Relaxed structures from a DFT study of an adatom of Mo on free-standing monolayer 1T-PtS2

They can include metastable forms and reference structures, such as a clean host or a free molecule. Learned potentials proposed many of the starting structures, and made any amorphous part.

A slab (MoPt25S50, charge -1, net moment 1 μB), relaxed in HSE06:
76
Lattice="17.6268 0 0 -8.8134 15.2653 0 0 0 18" pbc="T T F"
S 10.429 4.169 7.034
S 12.24 1.035 7.129
S 1.957 1.099 7.099
S 7.024 4.103 7.121
S 5.325 1.011 7.173
S 8.803 1.001 7.161
S 3.521 4.088 7.182
S -1.746 7.11 7.23
S 1.761 7.134 7.229
S 12.361 7.115 7.193
S 5.28 7.16 7.192
S 8.793 7.172 7.17
S -3.515 10.167 7.223
S 0.015 10.171 7.243
S -1.748 13.217 7.221
S 14.174 3.997 7.284
S -0.016 4.051 7.262
S 3.538 10.22 7.317
S 10.569 10.206 7.288
S 7.048 10.267 7.343
S -5.311 13.212 7.267
S 1.811 13.204 7.288
S 15.883 0.985 7.397
S 8.723 13.226 7.552
S 5.387 13.25 7.574
Pt 8.794 3.072 8.335
Pt 12.289 3.052 8.331
Pt 3.576 0.005 8.438
Pt 10.558 0.008 8.437
Pt 1.826 3.067 8.427
Pt 5.307 3.063 8.378
Pt 3.534 6.112 8.425
Pt 7.048 6.118 8.387
Pt 10.562 6.108 8.369
Pt 14.108 6.079 8.439
Pt -5.275 9.144 8.448
Pt -1.749 15.263 8.423
Pt 0.118 0.051 8.524
Pt 0.008 6.102 8.465
Pt -1.757 9.147 8.453
Pt 1.764 9.159 8.484
Pt 5.283 9.158 8.505
Pt 8.825 9.154 8.491
Pt -3.513 12.201 8.454
Pt 0.006 12.206 8.469
Pt 14.045 0.08 8.577
Pt -1.718 3.045 8.588
Pt -7.036 12.203 8.576
Pt 3.529 12.221 8.605
Pt 7.05 12.141 8.852
S 3.583 2.047 9.636
S 7.063 2.052 9.606
S 10.541 2.083 9.565
S 5.306 5.086 9.621
S 8.806 5.087 9.581
S 12.302 5.054 9.589
S -1.755 5.124 9.718
S 1.789 5.098 9.682
S -3.523 8.119 9.66
S -0.002 8.132 9.687
S 3.523 8.112 9.693
S 7.059 8.106 9.683
S 10.599 8.102 9.663
S -5.233 11.16 9.705
S -1.761 11.183 9.678
S 1.722 11.176 9.736
S -3.491 14.235 9.681
S -0.015 14.246 9.687
S -6.956 14.289 9.737
S 0.107 2.076 9.813
S 3.463 14.315 9.761
S 5.204 11.077 9.875
S 8.921 11.075 9.862
S 14.34 1.955 10.044
Mo 15.959 0.178 10.29
S 7.059 13.381 10.966

A slab (MoPt25S50, charge -2, net moment 2 μB), relaxed in r2SCAN+rVV10:
76
Lattice="17.6178 0 0 -8.8089 15.2574 0 0 0 18" pbc="T T F"
S 15.601 1.187 7.474
S 7.021 9.864 7.472
S -5.014 13.355 7.474
S 5.258 1.007 7.615
S 8.84 1.031 7.57
S 12.349 0.998 7.616
S 3.537 4.031 7.579
S 7.041 4.03 7.571
S -0.003 4.069 7.581
S 10.537 4.088 7.57
S 14.048 4.117 7.559
S -1.779 7.125 7.555
S 1.76 7.102 7.555
S 5.261 7.055 7.559
S 8.812 7.144 7.616
S 12.291 7.122 7.579
S -3.525 10.169 7.581
S 0.01 10.179 7.554
S 3.52 10.168 7.58
S -1.7 13.234 7.559
S 1.782 13.253 7.579
S 1.746 0.939 7.735
S 10.508 10.218 7.735
S 5.356 13.249 7.735
S 8.806 13.222 8.067
Pt 8.806 3.049 8.833
Pt -1.797 3.114 8.833
Pt 12.314 3.076 8.812
Pt -0.011 6.112 8.809
Pt 3.505 6.071 8.818
Pt 7.029 6.074 8.812
Pt 14.073 6.13 8.818
Pt 1.754 9.14 8.808
Pt 5.243 9.092 8.832
Pt -1.752 9.155 8.808
Pt -3.455 12.201 8.832
Pt 0.032 12.205 8.817
Pt -1.733 15.256 8.812
Pt 10.583 0.005 8.85
Pt 14.091 0.04 8.939
Pt 5.282 3.033 8.85
Pt 1.757 3.062 8.856
Pt 10.554 6.11 8.85
Pt -5.277 9.148 8.855
Pt 8.77 9.13 8.938
Pt 3.512 12.196 8.854
Pt -5.252 15.236 8.938
Pt -0.097 0.203 8.966
Pt 6.915 12.019 8.964
Pt -6.825 12.183 8.966
S 7.056 2.019 10.084
S 10.574 2.049 10.084
S 3.509 2.058 10.139
S 14.059 2.131 10.098
S -0.039 2.191 10.121
S -1.774 5.148 10.083
S 1.732 5.109 10.078
S 5.269 5.078 10.074
S 8.789 5.08 10.084
S 12.331 5.099 10.074
S -3.491 8.146 10.078
S -0.003 8.136 10.054
S 3.47 8.095 10.082
S 6.976 8.057 10.097
S 10.596 8.132 10.139
S -5.133 11.139 10.12
S 5.164 11.076 10.119
S -1.704 11.163 10.082
S 1.751 11.151 10.077
S -3.425 14.218 10.097
S 0.01 14.23 10.074
S 3.504 14.214 10.139
Mo 8.806 13.22 10.413
S 8.276 10.896 10.525
S -6.534 13.925 10.527
S 7.057 14.842 10.528

A slab (MoPt25S50, charge -2, net moment 2 μB), relaxed in r2SCAN+rVV10:
76
Lattice="17.6178 0 0 -8.8089 15.2574 0 0 0 18" pbc="T T F"
S 15.621 1.212 7.431
S 10.491 4.052 7.444
S 14.031 4.131 7.447
S 8.783 7.023 7.425
S 12.298 7.125 7.448
S 7.034 9.94 7.362
S 12.302 0.997 7.522
S 7 3.998 7.519
S 0.012 4.089 7.536
S 1.779 7.127 7.508
S 5.263 7.059 7.473
S -1.758 7.153 7.491
S 0.021 10.196 7.539
S 3.541 10.201 7.542
S 8.782 0.986 7.552
S 3.535 4.022 7.557
S -3.501 10.201 7.572
S 10.59 10.227 7.59
S -1.758 13.221 7.611
S 1.787 13.236 7.575
S 5.204 0.952 7.672
S -5.239 13.24 7.738
S 5.385 13.275 7.721
S 1.749 0.941 7.771
S 8.817 13.326 8.023
Pt 12.288 3.088 8.7
Pt -3.545 6.139 8.714
Pt 7.031 6.062 8.716
Pt 10.544 6.089 8.7
Pt 5.285 9.109 8.739
Pt 8.815 9.115 8.719
Pt 10.569 0.003 8.81
Pt 5.261 3.023 8.844
Pt 8.782 3.034 8.764
Pt 1.753 3.086 8.847
Pt -1.813 3.161 8.766
Pt 0.001 6.135 8.756
Pt 3.521 6.089 8.763
Pt -5.26 9.125 8.772
Pt -1.736 9.161 8.782
Pt 1.783 9.161 8.77
Pt 0.034 12.205 8.819
Pt 3.562 12.212 8.837
Pt 14.061 0.09 8.872
Pt 17.438 0.302 8.911
Pt 7.029 12.063 8.888
Pt -3.483 12.181 8.906
Pt -1.764 15.239 8.857
Pt -5.295 15.217 9.04
Pt -6.921 12.064 9.06
S 12.312 5.115 9.948
S 7.056 8.085 9.941
S 10.569 2.066 10.005
S 14.022 2.192 10.015
S 1.744 5.145 10.035
S 5.284 5.099 10.021
S 8.801 5.08 9.973
S -1.789 5.187 10.007
S -3.494 8.117 10.011
S 0.021 8.146 10.015
S 3.522 8.119 10.014
S 10.574 8.101 9.973
S 1.782 11.166 10.048
S 7.051 2.031 10.079
S -0.067 2.287 10.114
S -1.684 11.15 10.086
S 5.271 11.076 10.056
S 0.023 14.233 10.079
S 3.512 14.25 10.094
S 3.487 2.078 10.164
S -5.109 11.014 10.19
S 8.75 11.085 10.249
S -3.438 14.2 10.191
Mo 8.695 13.44 10.428
S 6.971 14.993 10.517
S -6.611 13.892 10.638

A slab (MoPt25S50, charge -2, net moment 2 μB), relaxed in r2SCAN+rVV10:
76
Lattice="17.6178 0 0 -8.8089 15.2574 0 0 0 18" pbc="T T F"
S 15.602 1.199 7.475
S 7.024 9.876 7.471
S -5.008 13.367 7.478
S 5.26 1.019 7.621
S 8.841 1.041 7.575
S 12.351 1.008 7.618
S 3.539 4.042 7.58
S 7.043 4.04 7.571
S -0.001 4.08 7.583
S 10.54 4.098 7.571
S 14.051 4.129 7.561
S -1.777 7.138 7.56
S 1.762 7.114 7.558
S 5.262 7.067 7.558
S 12.294 7.136 7.581
S 8.814 7.155 7.614
S -3.522 10.182 7.587
S 0.011 10.191 7.561
S 3.52 10.181 7.582
S -1.697 13.246 7.567
S 1.782 13.265 7.583
S 1.749 0.95 7.736
S 10.511 10.232 7.737
S 5.355 13.261 7.734
S 8.809 13.232 8.066
Pt 7.077 0.01 8.819
Pt -1.794 3.125 8.834
Pt 8.809 3.061 8.834
Pt 12.316 3.088 8.814
Pt -3.543 6.142 8.82
Pt -0.009 6.123 8.812
Pt 3.507 6.082 8.818
Pt 7.031 6.086 8.811
Pt 10.556 6.122 8.85
Pt 5.245 9.104 8.831
Pt -1.75 9.166 8.815
Pt 1.756 9.152 8.812
Pt -3.453 12.212 8.841
Pt 0.034 12.217 8.824
Pt 10.585 0.017 8.854
Pt 14.093 0.051 8.94
Pt 5.284 3.045 8.853
Pt 1.759 3.073 8.857
Pt 8.772 9.143 8.937
Pt -5.275 9.16 8.859
Pt 3.513 12.208 8.857
Pt -5.25 15.248 8.943
Pt -0.095 0.213 8.965
Pt 6.915 12.032 8.964
Pt -6.822 12.195 8.969
S 7.058 2.033 10.088
S 3.511 2.071 10.141
S 10.576 2.062 10.087
S 14.061 2.142 10.099
S -0.037 2.2 10.121
S 1.735 5.12 10.08
S 5.272 5.09 10.074
S 8.791 5.093 10.084
S 12.332 5.11 10.075
S -1.772 5.158 10.085
S 0 8.147 10.06
S 3.474 8.107 10.083
S 6.977 8.069 10.095
S 10.597 8.143 10.139
S -3.491 8.157 10.083
S -5.132 11.149 10.127
S 5.166 11.088 10.119
S -1.701 11.174 10.09
S 1.754 11.163 10.082
S -3.424 14.231 10.104
S 0.012 14.242 10.08
S 3.508 14.227 10.141
Mo 8.807 13.231 10.413
S 8.275 10.907 10.524
S -6.534 13.938 10.528
S 7.06 14.853 10.529

A slab (MoPt25S50, charge -2, net moment 4 μB), relaxed in r2SCAN+rVV10:
76
Lattice="17.6178 0 0 -8.8089 15.2574 0 0 0 18" pbc="T T F"
S 12.118 1.141 7.259
S 15.709 1.143 7.284
S 5.103 13.288 7.284
S 14.043 4.12 7.391
S 1.692 13.242 7.391
S 8.687 1.091 7.457
S 10.446 4.138 7.457
S -1.733 7.106 7.513
S 12.303 7.128 7.541
S 0.027 10.154 7.513
S -1.783 13.245 7.541
S 0.052 4.041 7.553
S 6.957 4.121 7.635
S 1.804 7.096 7.569
S 3.574 10.14 7.554
S -3.49 10.152 7.614
S 5.177 1.012 7.688
S 3.507 4.036 7.677
S 5.305 7.151 7.677
S 8.76 7.217 7.688
S 10.623 10.158 7.79
S -5.248 13.185 7.79
S 1.73 0.882 7.864
S 7.148 10.267 7.865
S 8.899 13.171 8.071
Pt 13.991 0.06 8.507
Pt 10.508 0.041 8.612
Pt 12.266 3.085 8.612
Pt 15.808 3.07 8.677
Pt 14.099 6.086 8.73
Pt 0.017 12.21 8.73
Pt 3.484 12.238 8.677
Pt 7.034 0.008 8.808
Pt 8.757 3.082 8.774
Pt 0.015 6.083 8.784
Pt 10.558 6.111 8.808
Pt -1.704 9.121 8.797
Pt 1.786 9.152 8.784
Pt 17.437 0.085 8.928
Pt 1.73 3.021 8.918
Pt 5.247 3.045 8.927
Pt 3.524 6.103 8.878
Pt 7.034 6.14 8.928
Pt -5.196 9.082 8.909
Pt 5.296 9.198 8.919
Pt -3.416 12.165 8.908
Pt 6.883 12.32 8.928
Pt 8.867 9.175 9.086
Pt -5.275 15.197 9.085
Pt -6.741 12.029 9.195
S 14.005 2.04 9.81
S 3.474 14.315 9.81
S 10.558 2.042 9.9
S 12.345 5.047 9.958
S -1.779 5.073 9.984
S 0.039 8.115 10.033
S 1.764 11.211 9.985
S 0.04 14.249 9.958
S 7.063 2.023 10.09
S -0.154 2.117 10.075
S 1.734 5.098 10.091
S 8.827 5.077 10.091
S -3.41 8.049 10.072
S 3.499 8.155 10.091
S -1.628 11.136 10.072
S 5.136 11.281 10.075
S 3.493 2.044 10.23
S 5.271 5.094 10.159
S 10.684 8.042 10.184
S 7.023 8.159 10.231
S -3.385 14.19 10.183
S 6.847 14.356 10.244
S -4.926 10.982 10.302
Mo 8.853 13.198 10.533
S 9.404 10.897 10.741
S -6.496 13.872 10.741

A slab (MoPt25S50, charge -2, net moment 4 μB), relaxed in HSE06:
76
Lattice="17.6268 0 0 -8.8134 15.2653 0 0 0 18" pbc="T T F"
S 3.675 4.175 7.02
S 10.454 4.175 7.016
S 1.89 1.049 7.118
S 5.318 1.008 7.128
S 8.809 1.007 7.126
S 12.238 1.048 7.115
S 7.064 4.115 7.071
S 5.311 7.185 7.146
S 8.817 7.184 7.143
S -1.748 7.105 7.212
S 1.76 7.124 7.186
S 12.37 7.124 7.182
S -3.514 10.168 7.206
S 0.016 10.167 7.207
S -1.749 13.214 7.186
S -0.048 4.005 7.283
S 14.179 4.005 7.281
S 3.552 10.22 7.292
S 10.577 10.221 7.29
S 7.064 10.264 7.326
S -5.319 13.205 7.263
S 1.82 13.204 7.262
S 15.878 0.979 7.464
S 5.403 13.249 7.594
S 8.726 13.248 7.594
Pt 1.837 3.061 8.341
Pt 5.325 3.075 8.308
Pt 8.804 3.075 8.305
Pt 12.292 3.06 8.336
Pt 7.065 6.126 8.345
Pt 3.572 0.008 8.417
Pt 7.064 0.001 8.38
Pt 10.557 0.008 8.415
Pt -3.512 6.084 8.434
Pt 0.015 6.084 8.437
Pt 3.556 6.115 8.358
Pt 10.574 6.114 8.354
Pt -1.749 9.145 8.428
Pt -5.267 9.151 8.441
Pt 1.769 9.151 8.444
Pt -3.508 12.204 8.435
Pt 0.009 12.204 8.435
Pt 5.292 9.16 8.484
Pt 8.836 9.16 8.482
Pt 0.096 0.071 8.609
Pt 14.032 0.072 8.608
Pt -1.749 3.039 8.632
Pt -7.031 12.215 8.593
Pt 3.532 12.215 8.593
Pt 7.064 12.129 8.865
S 7.066 2.049 9.567
S 3.592 2.077 9.556
S 10.537 2.077 9.553
S 1.823 5.068 9.593
S 5.318 5.088 9.555
S 8.812 5.088 9.552
S 12.306 5.066 9.589
S -3.51 8.127 9.649
S -1.749 5.139 9.718
S 0.011 8.128 9.651
S 3.52 8.105 9.66
S 7.065 8.103 9.66
S 10.609 8.104 9.656
S -5.215 11.164 9.703
S -1.749 11.184 9.651
S 1.717 11.165 9.704
S -3.478 14.243 9.652
S -0.02 14.243 9.651
S -6.935 14.301 9.76
S 3.436 14.301 9.758
S 5.198 11.067 9.871
S 8.93 11.066 9.87
S -0.11 1.973 10.036
S 14.236 1.977 10.037
Mo 15.876 0.206 10.396
S 7.064 13.361 10.984

A slab (MoPt25S50, net moment 2 μB), relaxed in r2SCAN+rVV10:
76
Lattice="17.6178 0 0 -8.8089 15.2574 0 0 0 18" pbc="T T F"
Pt 8.185 14.896 7.388
S 15.466 1.275 7.66
S 8.838 12.754 7.659
S 8.795 1.013 8.044
S 12.279 1.02 7.995
S 7.03 4.058 8.048
S 10.55 4.076 8.012
S 14.087 4.116 8.013
S 5.275 7.109 8.044
S 8.805 7.097 8.013
S 12.342 7.125 8.043
S 7.023 10.122 7.995
S 10.608 10.141 8.013
S 3.516 10.162 8.041
S 1.751 13.221 8.041
S 5.282 13.22 7.978
S 1.798 1.037 8.104
S 5.281 1.015 8.083
S 0.027 4.09 8.051
S 3.52 4.065 8.084
S -1.757 7.126 8.066
S 1.76 7.121 8.071
S -3.515 10.172 8.066
S 0 10.171 8.065
S -5.252 13.235 8.051
S -1.761 13.22 8.071
Pt 14.063 0.026 9.195
Pt 12.317 3.063 9.238
Pt 15.834 3.069 9.221
Pt 8.812 9.135 9.238
Pt 7.054 12.164 9.195
Pt 10.575 12.178 9.222
Pt 10.567 -0.001 9.281
Pt 1.768 3.077 9.344
Pt 5.286 3.051 9.318
Pt 8.804 3.051 9.281
Pt -3.524 6.112 9.301
Pt 0.002 6.109 9.316
Pt 3.524 6.107 9.313
Pt 7.045 6.098 9.281
Pt 10.567 6.101 9.271
Pt -5.277 9.149 9.301
Pt -1.757 9.157 9.315
Pt 1.764 9.159 9.307
Pt 5.283 9.15 9.281
Pt -3.516 12.203 9.316
Pt 0.006 12.205 9.307
Pt 3.527 12.207 9.267
Pt -5.258 15.249 9.344
Pt -1.757 15.255 9.313
Mo 0.06 0.031 9.691
S 10.58 2.043 10.508
S 14.077 2.036 10.457
S -1.764 5.072 10.546
S 8.811 5.086 10.522
S 12.323 5.078 10.517
S 7.06 8.14 10.509
S 10.56 8.133 10.517
S -5.298 11.193 10.546
S 1.774 11.195 10.546
S 5.296 11.205 10.505
S 8.803 11.172 10.458
S 3.544 14.24 10.504
S 6.959 14.189 10.541
S 3.531 2.038 10.582
S 7.059 2.037 10.552
S -0.037 2.143 10.609
S 1.763 5.12 10.581
S 5.294 5.094 10.552
S -3.521 8.139 10.563
S 0.003 8.146 10.564
S 3.53 8.148 10.552
S -1.752 11.186 10.564
S -6.967 14.151 10.612
S -3.492 14.223 10.58
S 0.013 14.239 10.551

A slab (MoPt25S50, net moment 2 μB), relaxed in HSE06:
76
Lattice="17.6268 0 0 -8.8134 15.2653 0 0 0 18" pbc="T T F"
Pt 8.142 14.878 7.382
S 15.455 1.274 7.71
S 8.831 12.75 7.712
S 5.273 13.221 8.043
S 5.291 1.019 8.147
S 8.802 1.015 8.11
S 12.283 1.02 8.055
S 0.033 4.095 8.107
S 3.528 4.072 8.148
S 7.037 4.063 8.113
S 10.554 4.079 8.074
S 14.096 4.113 8.067
S -1.756 7.131 8.122
S 1.764 7.127 8.135
S 5.279 7.115 8.11
S 8.81 7.102 8.074
S 12.349 7.13 8.101
S 7.026 10.127 8.057
S -3.516 10.179 8.122
S 0.001 10.177 8.128
S 3.517 10.166 8.109
S 10.609 10.153 8.069
S -5.25 13.246 8.108
S -1.759 13.229 8.135
S 1.75 13.228 8.109
S 1.83 1.055 8.156
Pt 14.065 0.023 9.232
Pt 7.052 12.169 9.233
Pt 10.572 0 9.326
Pt 8.811 3.054 9.324
Pt 12.325 3.064 9.277
Pt 15.842 3.07 9.251
Pt -3.524 6.113 9.335
Pt 7.05 6.104 9.325
Pt 10.574 6.105 9.31
Pt 8.816 9.142 9.278
Pt -5.281 9.157 9.335
Pt 5.286 9.156 9.327
Pt 3.526 12.213 9.313
Pt 10.58 12.186 9.254
Pt 7.059 -0.001 9.358
Pt 1.776 3.084 9.383
Pt 5.293 3.056 9.363
Pt 0.003 6.113 9.354
Pt 3.528 6.114 9.359
Pt -1.759 9.161 9.353
Pt 1.764 9.163 9.353
Pt -3.517 12.211 9.354
Pt 0.005 12.211 9.353
Pt -5.254 15.261 9.385
Mo 0.069 0.035 9.651
S 10.589 2.047 10.53
S 14.089 2.038 10.47
S 8.819 5.092 10.543
S 12.332 5.081 10.533
S 7.067 8.147 10.531
S 10.567 8.139 10.534
S 5.299 11.213 10.53
S 8.809 11.183 10.473
S 3.546 14.248 10.529
S 6.964 14.197 10.548
S 3.537 2.042 10.604
S 7.067 2.039 10.576
S -0.033 2.141 10.613
S -1.765 5.068 10.555
S 1.763 5.125 10.602
S 5.3 5.1 10.577
S -3.525 8.142 10.576
S -0.001 8.148 10.584
S 3.53 8.154 10.579
S -5.306 11.203 10.557
S -1.757 11.19 10.584
S 1.774 11.201 10.572
S -6.971 14.164 10.618
S -3.492 14.229 10.603
S 0.013 14.245 10.578

A slab (MoPt25S50, charge +2, net moment 4 μB), relaxed in HSE06:
76
Lattice="17.6268 0 0 -8.8134 15.2653 0 0 0 18" pbc="T T F"
S 7.039 4.06 6.945
S 10.589 4.06 6.946
S 8.814 7.134 6.94
S 1.776 1.033 6.999
S 5.245 0.984 7.028
S 8.814 0.992 6.987
S 12.382 0.984 7.028
S 15.852 1.033 7
S 0 4.07 7.033
S 3.493 4.07 7.003
S 14.135 4.069 7.005
S -1.751 7.137 7.024
S 1.751 7.137 7.024
S 5.269 7.14 6.976
S 12.358 7.14 6.977
S -3.52 10.2 7.036
S 0 10.187 7.045
S 3.519 10.199 7.035
S 7.039 10.216 7.013
S 10.588 10.216 7.014
S -1.774 13.221 7.039
S 1.774 13.221 7.039
S 8.813 13.196 6.999
S -5.309 13.243 7.067
S 5.308 13.243 7.067
Pt 0 0.005 8.161
Pt 7.048 0.004 8.236
Pt 10.579 0.004 8.236
Pt 5.293 3.061 8.201
Pt 8.814 3.054 8.176
Pt 12.334 3.061 8.202
Pt -3.526 6.114 8.223
Pt 3.526 6.114 8.222
Pt 7.051 6.105 8.169
Pt 10.576 6.105 8.169
Pt 8.813 9.142 8.196
Pt -5.288 9.158 8.229
Pt 5.288 9.158 8.228
Pt 3.529 0.034 8.285
Pt 14.099 0.033 8.285
Pt 1.778 3.066 8.256
Pt 15.849 3.065 8.256
Pt 0 6.115 8.254
Pt -1.763 9.167 8.258
Pt 1.763 9.167 8.258
Pt -3.532 12.219 8.278
Pt 0 12.218 8.264
Pt 3.531 12.219 8.277
Pt 7.068 12.181 8.282
Pt 10.558 12.181 8.283
S 7.06 2.063 9.426
S 10.567 2.063 9.426
S 5.31 5.089 9.413
S 8.814 5.089 9.386
S 12.317 5.088 9.414
S 7.065 8.117 9.415
S 10.562 8.117 9.416
S 0.002 2.002 9.498
S 3.549 2.073 9.482
S 14.078 2.072 9.483
S -1.775 5.095 9.473
S 1.775 5.095 9.472
S -3.543 8.134 9.456
S 0 8.144 9.48
S 3.543 8.135 9.455
S 8.813 11.135 9.487
S -5.297 11.176 9.496
S -1.766 11.202 9.49
S 1.766 11.202 9.489
S 5.297 11.175 9.496
S -7.105 14.239 9.543
S 7.106 14.237 9.542
S -3.524 14.271 9.498
S 0 14.278 9.46
S 3.524 14.271 9.497
Mo 8.818 15.064 11.06

A slab (MoPt25S50, charge +1, net moment 1 μB), relaxed in HSE06:
76
Lattice="17.6268 0 0 -8.8134 15.2653 0 0 0 18" pbc="T T F"
S 5.315 1.033 6.818
S 8.788 1.034 6.818
S 1.891 1.078 6.759
S 12.212 1.078 6.759
S 7.051 4.111 6.828
S -5.276 13.226 6.844
S -1.762 13.23 6.849
S 1.751 13.226 6.844
S 15.865 0.982 6.926
S -0.024 4.039 6.906
S 14.126 4.039 6.906
S 3.487 4.073 6.875
S 10.616 4.073 6.875
S -1.762 7.104 6.88
S 1.752 7.116 6.871
S 12.351 7.116 6.871
S 5.284 7.157 6.865
S 8.819 7.158 6.865
S -3.522 10.165 6.862
S -0.002 10.165 6.862
S 3.528 10.193 6.867
S 10.574 10.193 6.868
S 7.051 10.281 6.932
S 5.299 13.266 6.913
S 8.804 13.266 6.913
Pt 5.298 3.071 8.049
Pt 8.805 3.071 8.049
Pt 0.085 0.002 8.075
Pt 3.565 0.007 8.051
Pt 7.051 0.007 8.062
Pt 10.537 0.007 8.051
Pt 14.017 0.002 8.074
Pt 1.797 3.042 8.085
Pt 12.306 3.042 8.086
Pt 0 6.095 8.108
Pt 3.525 6.114 8.089
Pt 7.051 6.133 8.081
Pt 10.577 6.114 8.089
Pt 14.102 6.095 8.108
Pt -5.287 9.16 8.087
Pt -1.762 9.151 8.091
Pt 1.763 9.16 8.087
Pt 5.294 9.196 8.102
Pt 8.809 9.196 8.102
Pt -7.035 12.225 8.089
Pt -3.518 12.208 8.076
Pt -0.007 12.208 8.076
Pt 3.511 12.225 8.089
Pt 7.051 12.27 8.135
Pt 15.865 3.042 8.161
S 3.563 2.033 9.286
S 10.54 2.033 9.286
S 7.051 2.06 9.263
S 1.773 5.082 9.333
S 5.299 5.099 9.301
S 8.803 5.099 9.301
S 12.329 5.082 9.333
S -3.531 8.137 9.315
S 0.007 8.137 9.315
S 3.542 8.15 9.302
S 7.051 8.161 9.328
S 10.561 8.15 9.303
S -5.279 11.197 9.304
S -1.762 11.191 9.306
S 1.755 11.197 9.304
S 5.276 11.238 9.347
S 8.827 11.238 9.347
S -3.511 14.244 9.299
S -0.014 14.244 9.299
S -6.992 14.267 9.294
S 3.468 14.267 9.294
S -1.762 5.091 9.351
S -0.042 1.993 9.474
S 14.145 1.993 9.474
Mo 15.865 0.164 9.792
S 7.05 13.952 11.241

A slab (MoPt25S50, net moment 2 μB), relaxed in HSE06:
76
Lattice="17.6268 0 0 -8.8134 15.2653 0 0 0 18" pbc="T T F"
S 1.946 1.082 7.116
S 12.18 1.08 7.116
S 5.328 1.002 7.213
S 8.798 1.001 7.213
S 0.002 4.053 7.235
S 3.527 4.064 7.207
S 7.064 4.078 7.176
S 10.602 4.062 7.209
S 14.125 4.052 7.237
S -1.751 7.121 7.223
S 1.773 7.128 7.221
S 5.304 7.135 7.205
S 8.824 7.134 7.206
S 12.354 7.127 7.222
S -3.518 10.176 7.246
S 0.016 10.176 7.246
S 15.876 0.988 7.309
S 3.545 10.205 7.299
S 10.581 10.205 7.299
S 7.063 10.251 7.331
S -5.305 13.216 7.289
S -1.751 13.226 7.254
S 1.803 13.216 7.289
S 5.389 13.228 7.519
S 8.736 13.226 7.518
Pt 1.817 3.06 8.43
Pt 5.313 3.055 8.412
Pt 8.815 3.055 8.412
Pt 12.31 3.057 8.43
Pt -3.514 6.102 8.448
Pt 0.014 6.104 8.447
Pt 3.54 6.102 8.43
Pt 7.064 6.105 8.423
Pt 10.587 6.101 8.431
Pt 3.568 0.005 8.463
Pt 10.557 0.004 8.464
Pt 0.092 0.058 8.486
Pt 14.033 0.059 8.486
Pt -1.749 3.065 8.495
Pt 5.293 9.147 8.495
Pt 8.833 9.147 8.496
Pt -5.273 9.153 8.475
Pt -1.751 9.153 8.459
Pt 1.772 9.154 8.474
Pt -3.512 12.205 8.481
Pt 0.011 12.205 8.482
Pt -1.751 15.259 8.47
Pt -7.038 12.208 8.577
Pt 3.537 12.208 8.577
Pt 7.062 12.141 8.814
S 7.063 2.055 9.65
S 5.307 5.086 9.647
S 8.82 5.085 9.647
S 3.569 2.052 9.656
S 10.558 2.051 9.657
S -1.749 5.113 9.686
S 1.782 5.097 9.675
S 12.345 5.094 9.676
S -3.509 8.126 9.679
S 0.008 8.126 9.679
S 3.531 8.107 9.683
S 7.063 8.105 9.692
S 10.595 8.106 9.684
S -5.242 11.17 9.727
S -1.751 11.18 9.694
S 1.74 11.17 9.727
S -3.502 14.235 9.717
S 0 14.235 9.717
S -6.995 14.299 9.734
S 3.493 14.299 9.735
S 0.016 2.08 9.779
S 14.115 2.081 9.784
S 5.215 11.077 9.848
S 8.91 11.077 9.847
Mo 15.877 0.205 10.206
S 7.062 13.424 10.884

A slab (MoPt25S50, net moment 6 μB), relaxed in HSE06:
76
Lattice="17.6268 0 0 -8.8134 15.2653 0 0 0 18" pbc="T T F"
S 7.063 4.078 6.944
S 10.564 4.078 6.944
S 8.814 7.11 6.943
S 1.789 1.033 6.956
S 5.303 1.016 6.959
S 8.813 1.012 6.962
S 12.324 1.017 6.958
S 15.839 1.033 6.955
S 0 4.059 6.997
S 3.532 4.084 6.957
S 14.095 4.084 6.958
S -1.757 7.124 6.984
S 1.756 7.124 6.983
S 5.283 7.127 6.96
S 12.344 7.127 6.962
S -3.522 10.183 6.984
S 0 10.177 6.986
S 3.522 10.182 6.982
S 7.043 10.164 6.956
S 10.585 10.165 6.957
S -5.297 13.236 6.997
S -1.766 13.225 6.984
S 1.766 13.225 6.983
S 5.298 13.236 6.996
S 8.814 13.2 6.955
Pt 0 0 8.125
Pt 3.543 0.021 8.207
Pt 7.054 0.001 8.197
Pt 10.574 0.001 8.196
Pt 14.084 0.021 8.206
Pt 1.79 3.058 8.206
Pt 5.294 3.057 8.18
Pt 8.814 3.055 8.177
Pt 12.334 3.056 8.18
Pt 15.837 3.057 8.206
Pt -3.527 6.108 8.196
Pt 0 6.102 8.213
Pt 3.528 6.108 8.195
Pt 7.052 6.106 8.176
Pt 10.575 6.106 8.177
Pt -5.288 9.156 8.196
Pt -1.763 9.159 8.208
Pt 1.763 9.159 8.207
Pt 5.288 9.156 8.195
Pt 8.814 9.153 8.179
Pt -3.529 12.214 8.213
Pt 0 12.212 8.208
Pt 3.529 12.214 8.212
Pt 7.061 12.186 8.205
Pt 10.566 12.186 8.206
S 3.547 2.048 9.431
S 7.056 2.043 9.408
S 10.571 2.043 9.408
S 14.081 2.048 9.431
S -1.773 5.09 9.433
S 1.774 5.091 9.433
S 5.297 5.09 9.407
S 8.813 5.089 9.399
S 12.33 5.089 9.408
S -3.529 8.139 9.426
S 0 8.141 9.433
S 3.53 8.14 9.425
S 7.055 8.134 9.406
S 10.572 8.134 9.407
S -5.292 11.185 9.433
S -1.763 11.195 9.434
S 1.764 11.195 9.433
S 5.292 11.184 9.432
S 8.813 11.17 9.43
S -3.518 14.256 9.434
S 0 14.252 9.426
S 3.519 14.256 9.433
S 0 2.009 9.453
S -7.074 14.261 9.452
S 7.074 14.261 9.452
Mo -8.812 15.264 11.057
